Relaxed structures from a DFT study of PF adsorbed on Rh(211)

They can include metastable forms and reference structures, such as a clean host or a free molecule. Learned potentials proposed many of the starting structures, and made any amorphous part.

A slab (FPRh72), relaxed in rev-vdW-DF2 with the first 36 atoms held:
74
Lattice="10.4379 0 0 -2.0876 10.227 0 0 0 22.5" pbc="T T F"
Rh 9.394 0.852 6
Rh 7.307 2.557 6
Rh 5.219 4.261 6
Rh 3.131 5.966 6
Rh 1.044 7.67 6
Rh -1.044 9.375 6
Rh 3.479 0 6.778
Rh 1.392 1.704 6.778
Rh -0.696 3.409 6.778
Rh 7.654 5.114 6.778
Rh 5.567 6.818 6.778
Rh 3.479 8.523 6.778
Rh 5.915 0.852 7.556
Rh 3.827 2.557 7.556
Rh 1.74 4.261 7.556
Rh -0.348 5.966 7.556
Rh 8.002 7.67 7.556
Rh 5.915 9.375 7.556
Rh 0 0 8.334
Rh 8.35 1.704 8.334
Rh 6.263 3.409 8.334
Rh 4.175 5.114 8.334
Rh 2.088 6.818 8.334
Rh 0 8.523 8.334
Rh 2.436 0.852 9.112
Rh 0.348 2.557 9.112
Rh 8.698 4.261 9.112
Rh 6.611 5.966 9.112
Rh 4.523 7.67 9.112
Rh 2.436 9.375 9.112
Rh 6.959 0 9.89
Rh 4.871 1.704 9.89
Rh 2.783 3.409 9.89
Rh 0.696 5.114 9.89
Rh -1.392 6.818 9.89
Rh 6.959 8.523 9.89
Rh 3.118 5.95 10.649
Rh 1.032 7.655 10.648
Rh -1.057 9.358 10.649
Rh 9.381 0.838 10.653
Rh 7.292 2.539 10.652
Rh 5.207 4.245 10.653
Rh 1.371 1.68 11.391
Rh 9.721 3.384 11.403
Rh 7.634 5.088 11.403
Rh 5.547 6.793 11.391
Rh 3.455 8.496 11.403
Rh 1.37 10.198 11.403
Rh 5.913 0.85 12.174
Rh 3.823 2.556 12.174
Rh 1.736 4.258 12.177
Rh -0.356 5.956 12.176
Rh 8 7.666 12.177
Rh 5.915 9.37 12.174
Rh 8.35 1.702 13.033
Rh 6.26 3.408 13.033
Rh 4.165 5.109 13.028
Rh 8.347 10.216 13.028
Rh 2.135 6.827 13.084
Rh 0 8.57 13.084
Rh 2.428 0.881 13.703
Rh 0.331 2.515 13.688
Rh 8.675 4.233 13.701
Rh 6.573 5.941 13.687
Rh 4.553 7.668 13.703
Rh 2.47 9.417 13.722
Rh 4.844 1.693 14.415
Rh 2.744 3.372 14.418
Rh 6.93 8.476 14.418
Rh 4.866 10.198 14.415
Rh 0.662 5.026 14.463
Rh 8.967 6.768 14.463
P 0.727 7.282 14.84
F 1.217 7.884 16.252

A slab (FPRh72), relaxed in rev-vdW-DF2 with the first 36 atoms held:
74
Lattice="10.4379 0 0 -2.0876 10.227 0 0 0 22.5" pbc="T T F"
Rh 9.394 0.852 6
Rh 7.307 2.557 6
Rh 5.219 4.261 6
Rh 3.131 5.966 6
Rh 1.044 7.67 6
Rh -1.044 9.375 6
Rh 3.479 0 6.778
Rh 1.392 1.704 6.778
Rh -0.696 3.409 6.778
Rh 7.654 5.114 6.778
Rh 5.567 6.818 6.778
Rh 3.479 8.523 6.778
Rh 5.915 0.852 7.556
Rh 3.827 2.557 7.556
Rh 1.74 4.261 7.556
Rh -0.348 5.966 7.556
Rh 8.002 7.67 7.556
Rh 5.915 9.375 7.556
Rh 0 0 8.334
Rh 8.35 1.704 8.334
Rh 6.263 3.409 8.334
Rh 4.175 5.114 8.334
Rh 2.088 6.818 8.334
Rh 0 8.523 8.334
Rh 2.436 0.852 9.112
Rh 0.348 2.557 9.112
Rh 8.698 4.261 9.112
Rh 6.611 5.966 9.112
Rh 4.523 7.67 9.112
Rh 2.436 9.375 9.112
Rh 6.959 0 9.89
Rh 4.871 1.704 9.89
Rh 2.783 3.409 9.89
Rh 0.696 5.114 9.89
Rh -1.392 6.818 9.89
Rh 6.959 8.523 9.89
Rh 1.039 7.666 10.647
Rh -1.047 9.37 10.647
Rh 9.383 0.841 10.653
Rh 7.296 2.547 10.666
Rh 5.212 4.249 10.666
Rh 3.122 5.952 10.653
Rh 1.367 1.682 11.396
Rh 9.71 3.389 11.409
Rh 7.641 5.096 11.397
Rh 5.555 6.782 11.409
Rh 3.462 8.494 11.396
Rh 1.371 10.202 11.39
Rh 5.906 0.84 12.181
Rh 3.817 2.546 12.181
Rh 1.734 4.258 12.172
Rh -0.356 5.966 12.177
Rh 8.004 7.662 12.177
Rh 5.912 9.369 12.172
Rh 8.37 1.671 13.025
Rh 4.138 5.126 13.025
Rh 2.079 6.821 13.037
Rh -0.007 8.514 13.041
Rh -2.083 10.219 13.038
Rh 6.222 3.358 13.08
Rh 2.419 0.828 13.692
Rh 0.359 2.534 13.705
Rh 4.498 7.677 13.705
Rh 2.416 9.354 13.691
Rh 8.785 4.237 13.79
Rh 6.569 6.046 13.791
Rh 4.794 1.609 14.437
Rh 2.759 3.358 14.417
Rh 0.717 5.084 14.423
Rh -1.379 6.833 14.427
Rh 6.924 8.537 14.424
Rh 4.826 10.192 14.417
P 6.937 4.235 14.99
F 6.607 3.828 16.504
